Relaxed surfaces of TiIn3Pt12 (Im-3m)

Miller indices refer to the conventional cell with roughly a = 8.0 Å. A slab's termination, or an adsorbate's site, needn't be the most stable one. Unless it was free, the lattice is the bulk crystal's, which may come from another functional.

A (111) slab (15 In, 60 Pt and 5 Ti atoms), relaxed in r2SCAN:
80
Lattice="11.2878 0 0 5.6439 9.7755 0 0 0 23.9948" pbc="T T F"
In 11.288 3.245 7.178
In 8.454 8.153 7.178
In 14.122 8.153 7.178
Pt 1.433 0.827 7.441
Pt 9.855 0.827 7.441
Pt 4.259 0.875 7.439
Pt 7.029 0.875 7.439
Pt 2.887 3.251 7.439
Pt 8.4 3.251 7.439
Pt 4.272 5.65 7.439
Pt 7.016 5.65 7.439
Pt 5.644 8.121 7.441
Pt 9.887 5.708 7.46
Pt 12.688 5.708 7.46
Pt 11.288 8.134 7.46
Ti 5.644 3.259 7.595
Ti 11.288 6.517 9.608
In 2.818 1.627 9.693
Pt 5.644 1.642 9.698
In 8.47 1.627 9.693
Pt 11.288 1.614 9.741
Pt 4.244 4.067 9.698
Pt 7.044 4.067 9.698
Pt 9.919 4.113 9.704
Pt 12.657 4.113 9.704
In 5.644 6.522 9.693
Pt 8.521 6.533 9.704
Pt 14.054 6.533 9.704
Pt 9.891 8.905 9.704
Pt 12.685 8.905 9.704
Pt 7.042 8.968 9.741
Pt 15.534 8.968 9.741
Ti 0 0 11.997
Pt 2.775 0 11.997
In 5.644 0 11.997
Pt 8.513 0 11.997
Pt 1.388 2.403 11.997
Pt 9.9 2.403 11.997
Pt 4.255 2.456 12.036
Pt 7.033 2.456 12.036
In 2.822 4.888 11.997
Pt 5.644 4.863 12.036
In 8.466 4.888 11.997
Pt 11.288 4.913 11.959
Pt 9.899 7.319 11.959
Pt 12.677 7.319 11.959
Pt 4.256 7.372 11.997
Pt 7.031 7.372 11.997
Pt 1.398 0.807 14.254
Pt 9.89 0.807 14.254
Pt 4.247 0.871 14.291
Pt 7.041 0.871 14.291
Pt 2.877 3.242 14.291
Pt 8.41 3.242 14.291
In 11.288 3.254 14.302
Pt 4.275 5.662 14.291
Pt 7.013 5.662 14.291
Pt 9.888 5.709 14.297
Pt 12.688 5.709 14.297
In 8.462 8.149 14.302
Pt 11.288 8.133 14.297
In 14.114 8.149 14.302
Pt 5.644 8.161 14.254
Ti 5.644 3.259 14.387
Ti 11.288 6.517 16.4
Pt 5.644 1.641 16.535
Pt 4.243 4.067 16.535
Pt 7.045 4.067 16.535
Pt 11.288 1.654 16.554
Pt 9.916 4.126 16.556
Pt 12.66 4.126 16.556
Pt 8.531 6.525 16.556
Pt 14.044 6.525 16.556
Pt 7.077 8.948 16.554
Pt 9.903 8.9 16.556
Pt 12.673 8.9 16.556
Pt 15.499 8.948 16.554
In 2.81 1.622 16.817
In 8.478 1.622 16.817
In 5.644 6.531 16.817

A (110) slab (6 In, 24 Pt and 2 Ti atoms), relaxed in r2SCAN:
32
Lattice="6.9123 0 0 -2.3041 6.517 0 0 0 25.9878" pbc="T T F"
In 4.646 1.602 7.388
Pt 2.326 3.243 7.675
Pt 2.333 0.86 8.846
Pt -0.007 2.458 8.786
Pt 4.575 4.031 8.846
Pt 2.288 5.705 8.786
In -2.298 6.513 9.979
Pt 0.02 4.873 10.11
Pt 4.617 1.623 10.246
Ti 2.298 3.263 10.21
Pt 2.286 0.849 11.587
Pt 0.042 2.47 11.567
Pt 4.57 4.079 11.587
Pt 2.293 5.654 11.567
Pt 6.889 0.016 12.998
In 4.595 1.639 13.036
Pt 2.281 3.275 12.99
In -0.013 4.897 12.952
Pt 2.266 0.82 14.401
Pt -0.011 2.396 14.421
Pt 4.59 4.107 14.401
Pt 2.346 5.729 14.421
Pt 0.009 4.882 15.742
Ti 6.907 0.004 15.778
Pt 4.628 1.615 15.878
In 2.31 3.254 16.009
Pt 2.271 0.772 17.142
Pt 4.637 4.119 17.142
Pt -0.016 2.446 17.202
Pt 2.297 5.716 17.202
Pt -2.282 6.501 18.313
In 0.038 4.861 18.599

A (211) slab (12 In, 48 Pt and 4 Ti atoms), relaxed in r2SCAN with the first 24 atoms held:
64
Lattice="6.9123 0 0 0 11.2878 0 0 0 26.9333" pbc="T T F"
Pt 2.343 0 11.409
In 2.304 2.822 11.437
In 2.304 8.466 11.437
Pt 2.265 5.644 11.465
Pt 4.608 1.387 12.21
Pt 4.608 9.901 12.21
Pt 4.647 4.257 12.265
Pt 4.647 7.031 12.265
In 0 0 13.066
Pt 0 2.87 13.066
Ti 0 5.644 13.066
Pt 0 8.418 13.066
Pt 2.304 1.387 13.922
Pt 2.265 4.257 13.867
Pt 2.265 7.031 13.867
Pt 2.304 9.901 13.922
Pt 4.569 0 14.723
In 4.608 2.822 14.695
Pt 4.647 5.644 14.668
In 4.608 8.466 14.695
Pt 0.039 1.387 15.524
Pt 0 4.257 15.469
Pt 0 7.031 15.469
Pt 0.039 9.901 15.524
Pt 4.744 1.359 7.62
Pt 4.757 4.195 7.621
Pt 4.757 7.093 7.621
Pt 4.744 9.928 7.62
In 0.204 2.813 7.86
In 0.204 8.475 7.86
Pt 0.086 0 8.254
Pt 0.08 5.644 8.258
Pt 2.311 4.199 8.943
Pt 2.311 7.089 8.943
Pt 2.356 1.382 8.966
Pt 2.356 9.906 8.966
Ti 4.624 0 9.826
Pt 4.615 2.77 9.879
In 4.581 5.644 9.874
Pt 4.615 8.517 9.879
Pt 6.909 1.411 10.616
Pt 6.909 9.877 10.616
Pt 0.021 4.236 10.668
Pt 0.021 7.051 10.668
Ti 2.288 0 16.313
Pt 2.274 2.768 16.309
In 2.291 5.644 16.291
Pt 2.274 8.52 16.309
Pt 4.614 1.383 17.086
Pt 4.677 4.242 17.143
Pt 4.677 7.046 17.143
Pt 4.614 9.905 17.086
Pt 6.902 0 17.954
Pt 6.848 5.644 18.134
In 0 2.827 18.332
In 0 8.461 18.332
Pt 2.258 1.349 18.653
Pt 2.302 4.314 18.709
Pt 2.302 6.974 18.709
Pt 2.258 9.939 18.653
Ti 4.489 5.644 19.25
Pt 4.44 2.828 19.408
Pt 4.44 8.46 19.408
In 4.569 0 19.606

A (321) slab (15 In, 60 Pt and 5 Ti atoms), relaxed in r2SCAN with the first 32 atoms held:
80
Lattice="6.9123 0 0 -2.3041 17.2424 0 0 0 25.8539" pbc="T T F"
Pt 2.304 16.919 11.02
Pt 2.265 3.997 11.092
Pt -0.039 8.339 11.056
Pt 4.608 12.577 11.056
Pt 4.647 2.484 11.616
In 2.304 6.774 11.598
Pt -0.039 11.063 11.58
In 4.608 15.395 11.598
Pt 0 0.971 12.141
Pt 4.647 5.208 12.141
Pt 2.343 9.55 12.104
Pt 0 13.871 12.177
Pt 4.608 8.037 12.629
Ti 0 3.695 12.665
In 2.304 12.316 12.665
Pt 0 16.595 12.701
Pt 2.265 2.181 13.189
Pt 0 6.419 13.189
Pt 4.608 10.761 13.153
Pt 2.265 15.082 13.225
In 4.608 0.616 13.731
Pt 2.265 4.905 13.713
In 0 9.237 13.731
Pt 4.647 13.569 13.75
Pt 4.647 3.392 14.238
Pt 2.304 7.713 14.31
Pt 0 12.055 14.274
Pt 4.647 16.293 14.274
Pt 0 1.879 14.762
In 4.608 6.158 14.798
Pt 2.304 10.437 14.834
Ti 0 14.779 14.798
Pt 0.329 14.939 7.499
Pt 2.455 13.342 8.016
Pt 2.458 0.34 8.054
Pt 4.662 8.987 8.176
In 0.069 7.388 8.348
Pt 4.577 11.681 8.488
Pt 2.406 3.028 8.59
Ti 2.318 15.996 8.631
Pt 4.663 14.565 8.88
Pt 4.67 1.504 8.957
Pt 2.275 5.826 9.026
Pt -0.002 10.143 8.99
In 4.699 4.344 9.197
In 0.004 12.853 9.239
Pt 6.883 0 9.347
Pt 2.325 8.599 9.474
Pt -0.028 2.781 9.975
Pt 4.626 7.02 9.98
Pt 2.315 11.321 9.978
Pt -0.001 15.669 10.032
Pt -0.044 5.476 10.52
Ti 4.614 9.884 10.527
In 2.278 1.22 10.597
Pt 2.311 14.166 10.555
Pt 0.038 4.598 15.245
Pt 2.288 0.332 15.322
Pt 4.573 8.959 15.312
Pt 2.276 13.279 15.286
Pt 0.029 7.4 15.813
Pt 2.313 16.043 15.884
In 4.602 11.78 16.053
In 2.286 3.015 16.244
Pt 4.547 1.496 16.349
Pt -0.018 10.176 16.411
Pt 4.562 14.51 16.432
Pt 2.216 5.869 16.453
Ti 2.234 8.631 16.821
Pt 4.516 4.4 16.881
Pt -0.001 12.972 16.862
In 0.024 0.049 17.054
Pt -0.012 15.647 17.215
Pt -0.2 2.833 17.292
Pt 4.414 7.056 17.393
Pt 2.234 11.364 17.381
Pt 4.341 9.712 17.876
In -0.055 5.516 18.041
In 2.262 14.136 17.969
Pt -0.197 8.23 18.274
